Relaxed structures: NaS

Shear strain was applied to NaS between [100] and [010]. The strain is the decrease of the right angle between them, in hundredths of a radian. Only the atoms relaxed in the strained cells.

NaS (Cmce), relaxed in HSE06 (VASP):
{"group": "Cmce", "cell": {"a": 7.65, "b": 7.606, "c": 6.397}, "sites": [["Na", "8e", 0.25, 0.1478, 0.75], ["S", "8f", 0, 0.0961, 0.3804]]}

NaS (Cmce), relaxed in PBEsol (VASP) (doubtful: it relaxed to a cell whose proportions differ from the given one's by over 8%):
{"group": "Cmce", "cell": {"a": 7.662, "b": 7.833, "c": 5.773}, "sites": [["Na", "8e", 0.25, 0.145, 0.75], ["S", "8f", 0, 0.0973, 0.369]]}

NaS (Cmce), relaxed in r2SCAN (VASP) (doubtful: it relaxed to a cell whose proportions differ from the given one's by over 8%):
{"group": "Cmce", "cell": {"a": 7.634, "b": 7.751, "c": 6.012}, "sites": [["Na", "8e", 0.25, 0.1437, 0.75], ["S", "8f", 0, 0.0984, 0.3756]]}

NaS (Cmce), +0.75% shear strain between [100] and [010], relaxed in HSE06 (VASP):
{"group": "P2_1/c", "cell": {"a": 5.373, "b": 6.402, "c": 7.607, "beta": 134.63}, "sites": [["Na", "4e", 0.4987, 0.7487, 0.3972], ["S", "4e", 0.0016, 0.1196, 0.5967]]}

NaS (Cmce), +0.75% shear strain between [100] and [010], relaxed in PBEsol (VASP) (doubtful: it relaxed to a cell whose proportions differ from the given one's by over 8%):
{"group": "P2_1/c", "cell": {"a": 5.458, "b": 5.774, "c": 7.663, "beta": 134.15}, "sites": [["Na", "4e", 0.29, 0.2492, 0.8947], ["S", "4e", 0.1947, 0.631, 0.0976]]}

NaS (Cmce), +0.75% shear strain between [100] and [010], relaxed in r2SCAN (VASP) (doubtful: it relaxed to a cell whose proportions differ from the given one's by over 8%):
{"group": "P2_1/c", "cell": {"a": 5.42, "b": 6.009, "c": 7.634, "beta": 134.34}, "sites": [["Na", "4e", 0.2918, 0.2485, 0.8986], ["S", "4e", 0.1952, 0.6253, 0.0964]]}

NaS (Cmce), +1.5% shear strain between [100] and [010], relaxed in HSE06 (VASP):
{"group": "P2_1/c", "cell": {"a": 5.353, "b": 6.402, "c": 7.607, "beta": 134.41}, "sites": [["Na", "4e", 0.4949, 0.7469, 0.3952], ["S", "4e", 0.0049, 0.1195, 0.5985]]}

NaS (Cmce), +1.5% shear strain between [100] and [010], relaxed in PBEsol (VASP) (doubtful: it relaxed to a cell whose proportions differ from the given one's by over 8%):
{"group": "P2_1/c", "cell": {"a": 5.437, "b": 5.774, "c": 7.663, "beta": 133.94}, "sites": [["Na", "4e", 0.2901, 0.2483, 0.8943], ["S", "4e", 0.1946, 0.631, 0.0979]]}

NaS (Cmce), +1.5% shear strain between [100] and [010], relaxed in r2SCAN (VASP) (doubtful: it relaxed to a cell whose proportions differ from the given one's by over 8%):
{"group": "P2_1/c", "cell": {"a": 5.4, "b": 6.009, "c": 7.634, "beta": 134.12}, "sites": [["Na", "4e", 0.291, 0.2467, 0.8971], ["S", "4e", 0.1955, 0.6251, 0.0974]]}

NaS (Cmce), +2.25% shear strain between [100] and [010], relaxed in HSE06 (VASP):
{"group": "P2_1/c", "cell": {"a": 5.333, "b": 6.402, "c": 7.607, "beta": 134.19}, "sites": [["Na", "4e", 0.4927, 0.7451, 0.3942], ["S", "4e", 0.0071, 0.1196, 0.5994]]}

NaS (Cmce), +2.25% shear strain between [100] and [010], relaxed in PBEsol (VASP) (doubtful: it relaxed to a cell whose proportions differ from the given one's by over 8%):
{"group": "P2_1/c", "cell": {"a": 5.417, "b": 5.774, "c": 7.663, "beta": 133.72}, "sites": [["Na", "4e", 0.2902, 0.2474, 0.8939], ["S", "4e", 0.1946, 0.6309, 0.0982]]}

NaS (Cmce), +2.25% shear strain between [100] and [010], relaxed in r2SCAN (VASP) (doubtful: it relaxed to a cell whose proportions differ from the given one's by over 8%):
{"group": "P2_1/c", "cell": {"a": 5.379, "b": 6.009, "c": 7.634, "beta": 133.9}, "sites": [["Na", "4e", 0.2907, 0.2459, 0.8967], ["S", "4e", 0.1959, 0.6249, 0.0979]]}
